Relaxed surfaces of AgRh5Sn2 (C2/m)

Miller indices refer to the conventional cell with roughly a = 8.3 Å, b = 4.2 Å, c = 8.3 Å, beta = 120.3°. A slab's termination, or an adsorbate's site, needn't be the most stable one. Unless it was free, the lattice is the bulk crystal's, which may come from another functional.

A (31-2) slab (4 Ag, 20 Rh and 8 Sn atoms), relaxed in r2SCAN:
32
Lattice="7.4785 0 0 -1.6726 7.3195 0 0 0 21.324" pbc="T T F"
Ag -0.005 0.025 7
Sn 5.104 1.909 7.202
Sn 0.687 5.458 7.171
Rh 2.547 0.983 7.345
Rh 0.344 2.775 7.309
Rh 2.885 3.673 7.349
Rh 5.448 4.596 7.433
Rh 3.24 6.335 7.431
Rh 6.628 1.301 9.399
Rh -0.252 6.691 9.421
Rh -0.498 4.022 9.458
Ag 4.014 0.427 9.6
Sn 1.746 2.226 9.556
Rh 4.325 3.252 9.569
Rh 2.067 4.899 9.574
Sn 4.664 5.934 9.654
Ag 0.622 0.73 11.724
Sn 5.778 2.542 11.67
Rh 0.897 3.577 11.75
Rh 6.118 5.224 11.755
Sn 1.218 6.25 11.768
Rh 3.216 1.785 11.903
Rh 3.462 4.454 11.866
Rh 3.815 7.175 11.925
Rh -0.275 2.141 13.893
Rh 4.995 3.88 13.891
Rh 2.09 0.174 13.979
Rh 0.079 4.804 13.975
Rh 2.62 5.701 14.015
Sn 5.339 6.567 14.122
Sn 2.277 3.018 14.153
Ag 4.641 1.132 14.324

A (31-2) slab with H2O added as an adsorbate (4 Ag, 2 H, 1 O, 20 Rh and 8 Sn atoms), relaxed in r2SCAN with the first 16 atoms held:
35
Lattice="7.4785 0 0 -1.6726 7.3195 0 0 0 21.324" pbc="T T F"
Ag -0.005 0.025 5.75
Sn 0.687 5.458 5.921
Sn 5.104 1.909 5.952
Rh 2.547 0.983 6.095
Rh 0.344 2.775 6.059
Rh 2.885 3.673 6.099
Rh 5.448 4.596 6.183
Rh 3.24 6.335 6.181
Rh 6.628 1.301 8.149
Rh -0.498 4.022 8.208
Rh -0.252 6.691 8.171
Ag 4.014 0.427 8.35
Sn 1.746 2.226 8.306
Rh 4.325 3.252 8.319
Rh 2.067 4.899 8.324
Sn 4.664 5.934 8.404
Sn 5.776 2.546 10.416
Ag 0.629 0.727 10.462
Rh 0.892 3.576 10.495
Rh 6.115 5.231 10.498
Rh 3.216 1.788 10.638
Rh 3.445 4.47 10.637
Sn 1.247 6.245 10.562
Rh 3.825 7.179 10.677
Rh -0.275 2.128 12.633
Rh 5.014 3.875 12.642
Rh 2.055 0.195 12.737
Rh 0.07 4.798 12.725
Sn 2.275 3.008 12.874
Rh 2.661 5.693 12.853
Sn 5.342 6.562 12.867
Ag 4.63 1.148 13.051
H 1.587 6.765 15.02
O 2.176 6.001 15.134
H 1.572 5.262 15.285

A (31-2) slab with NH3 added as an adsorbate (4 Ag, 3 H, 1 N, 20 Rh and 8 Sn atoms), relaxed in r2SCAN with the first 16 atoms held:
36
Lattice="7.4785 0 0 -1.6726 7.3195 0 0 0 21.324" pbc="T T F"
Ag -0.005 0.025 5.75
Sn 0.687 5.458 5.921
Sn 5.104 1.909 5.952
Rh 2.547 0.983 6.095
Rh 0.344 2.775 6.059
Rh 2.885 3.673 6.099
Rh 5.448 4.596 6.183
Rh 3.24 6.335 6.181
Rh 6.628 1.301 8.149
Rh -0.498 4.022 8.208
Rh -0.252 6.691 8.171
Ag 4.014 0.427 8.35
Sn 1.746 2.226 8.306
Rh 4.325 3.252 8.319
Rh 2.067 4.899 8.324
Sn 4.664 5.934 8.404
Sn 5.77 2.544 10.417
Ag 0.629 0.724 10.463
Rh 0.885 3.577 10.493
Rh 6.109 5.228 10.5
Rh 3.213 1.78 10.632
Rh 3.439 4.468 10.641
Sn 1.249 6.242 10.573
Rh 3.82 7.174 10.673
Rh -0.286 2.123 12.631
Rh 2.049 0.191 12.745
Rh 5.012 3.87 12.652
Rh 0.062 4.799 12.732
Sn 2.266 3.011 12.853
Rh 2.666 5.705 12.9
Sn 5.336 6.562 12.854
Ag 4.617 1.154 13.049
N 2.264 5.9 15.057
H 1.272 5.739 15.209
H 2.497 6.814 15.426
H 2.791 5.197 15.563

A (112) slab (4 Ag, 20 Rh and 8 Sn atoms), relaxed in r2SCAN:
32
Lattice="4.6503 0 0 0.0363 11.7182 0 0 0 21.3708" pbc="T T F"
Ag 1.8 2.955 7.039
Sn 1.759 5.929 7.189
Sn 1.842 11.61 7.205
Rh 4.107 1.442 7.347
Rh 4.097 4.486 7.385
Rh 4.096 7.369 7.439
Rh 1.792 8.74 7.371
Rh 4.122 10.087 7.381
Rh 2.273 1.573 9.503
Sn 4.618 2.965 9.523
Rh 2.347 7.217 9.528
Rh 2.368 10.217 9.508
Ag 4.646 0.002 9.555
Rh 2.299 4.438 9.598
Rh 0.025 5.865 9.556
Sn 0.097 8.748 9.654
Sn 2.746 0.049 11.717
Rh 0.495 1.579 11.843
Rh 2.817 2.932 11.814
Rh 0.543 4.358 11.773
Sn 2.874 5.831 11.848
Ag 2.847 8.795 11.815
Rh 0.57 7.224 11.868
Rh 0.511 10.297 11.863
Rh 3.396 1.428 13.932
Rh 1.05 0.056 14
Rh 3.396 4.311 13.986
Rh 3.386 7.355 14.024
Rh 3.407 10.428 13.99
Sn 1.083 2.868 14.182
Sn 1.037 8.904 14.166
Ag 1.042 5.841 14.331

A (112) slab with H2O added as an adsorbate (8 Ag, 2 H, 1 O, 40 Rh and 16 Sn atoms), relaxed in r2SCAN with the first 32 atoms held:
67
Lattice="9.3006 0 0 0.0363 11.7182 0 0 0 21.3708" pbc="T T F"
Ag 1.8 2.955 5.789
Ag 6.45 2.955 5.789
Sn 1.759 5.929 5.939
Sn 6.41 5.929 5.939
Sn 1.842 11.61 5.955
Sn 6.492 11.61 5.955
Rh 4.107 1.442 6.097
Rh 8.757 1.442 6.097
Rh 4.097 4.486 6.135
Rh 8.747 4.486 6.135
Rh 1.792 8.74 6.121
Rh 6.443 8.74 6.121
Rh 4.122 10.087 6.131
Rh 8.773 10.087 6.131
Rh 4.096 7.369 6.189
Rh 8.747 7.369 6.189
Ag 4.646 0.002 8.305
Ag 9.296 0.002 8.305
Rh 2.273 1.573 8.253
Rh 6.923 1.573 8.253
Sn 4.618 2.965 8.273
Sn 9.269 2.965 8.273
Rh 2.299 4.438 8.348
Rh 6.95 4.438 8.348
Rh 0.025 5.865 8.306
Rh 4.676 5.865 8.306
Rh 2.347 7.217 8.278
Rh 6.998 7.217 8.278
Rh 2.368 10.217 8.258
Rh 7.018 10.217 8.258
Sn 0.097 8.748 8.404
Sn 4.747 8.748 8.404
Sn 7.383 0.047 10.467
Sn 2.734 0.056 10.465
Rh 0.524 4.36 10.516
Rh 5.184 4.354 10.53
Rh 0.485 1.577 10.584
Rh 5.122 1.578 10.581
Rh 7.459 2.928 10.562
Rh 2.807 2.967 10.603
Sn 2.875 5.812 10.633
Sn 7.513 5.832 10.592
Rh 0.567 7.222 10.613
Rh 5.204 7.226 10.612
Ag 2.835 8.794 10.555
Ag 7.489 8.793 10.564
Rh 0.501 10.296 10.612
Rh 5.151 10.293 10.611
Rh 3.38 1.412 12.691
Rh 8.025 1.419 12.683
Rh 8.022 4.317 12.737
Rh 3.379 10.419 12.73
Rh 8.035 10.424 12.74
Rh 5.676 0.045 12.753
Rh 1.029 0.053 12.753
Rh 3.37 4.305 12.845
Rh 8.012 7.348 12.772
Rh 3.361 7.395 12.787
Sn 1.055 2.852 12.912
Sn 5.721 2.852 12.9
Sn 1.009 8.907 12.916
Sn 5.673 8.91 12.92
Ag 1.011 5.851 13.064
Ag 5.677 5.856 13.054
H 3.378 5.767 15.048
O 3.33 4.801 15.133
H 4.176 4.54 15.515

A (112) slab with NH3 added as an adsorbate (8 Ag, 3 H, 1 N, 40 Rh and 16 Sn atoms), relaxed in r2SCAN with the first 32 atoms held:
68
Lattice="9.3006 0 0 0.0363 11.7182 0 0 0 21.3708" pbc="T T F"
Ag 1.8 2.955 5.789
Ag 6.45 2.955 5.789
Sn 1.759 5.929 5.939
Sn 6.41 5.929 5.939
Sn 1.842 11.61 5.955
Sn 6.492 11.61 5.955
Rh 4.107 1.442 6.097
Rh 8.757 1.442 6.097
Rh 4.097 4.486 6.135
Rh 8.747 4.486 6.135
Rh 1.792 8.74 6.121
Rh 6.443 8.74 6.121
Rh 4.122 10.087 6.131
Rh 8.773 10.087 6.131
Rh 4.096 7.369 6.189
Rh 8.747 7.369 6.189
Ag 4.646 0.002 8.305
Ag 9.296 0.002 8.305
Rh 2.273 1.573 8.253
Rh 6.923 1.573 8.253
Sn 4.618 2.965 8.273
Sn 9.269 2.965 8.273
Rh 2.299 4.438 8.348
Rh 6.95 4.438 8.348
Rh 0.025 5.865 8.306
Rh 4.676 5.865 8.306
Rh 2.347 7.217 8.278
Rh 6.998 7.217 8.278
Rh 2.368 10.217 8.258
Rh 7.018 10.217 8.258
Sn 0.097 8.748 8.404
Sn 4.747 8.748 8.404
Sn 7.381 0.047 10.462
Sn 2.731 0.051 10.465
Rh 0.529 4.359 10.523
Rh 5.188 4.362 10.519
Rh 0.483 1.58 10.59
Rh 5.133 1.581 10.591
Rh 2.807 2.936 10.563
Rh 7.456 2.928 10.557
Sn 2.852 5.835 10.585
Sn 7.524 5.846 10.632
Rh 0.534 7.241 10.623
Rh 5.196 7.226 10.607
Ag 2.831 8.797 10.565
Ag 7.486 8.767 10.617
Rh 0.485 10.301 10.609
Rh 5.148 10.3 10.6
Rh 5.688 0.055 12.747
Rh 3.39 1.431 12.683
Rh 8.03 1.434 12.677
Rh 3.388 4.326 12.731
Rh 8.034 4.283 12.747
Rh 3.385 10.442 12.745
Rh 8.05 10.455 12.744
Rh 1.036 0.067 12.752
Rh 3.37 7.333 12.768
Sn 1.081 2.864 12.929
Sn 5.715 2.867 12.931
Rh 8.044 7.385 12.948
Sn 1.043 8.918 12.889
Sn 5.644 8.924 12.885
Ag 5.68 5.833 13.047
Ag 1.031 5.822 13.057
N 7.87 7.254 15.131
H 6.937 7.006 15.441
H 8.512 6.558 15.491
H 8.108 8.152 15.535
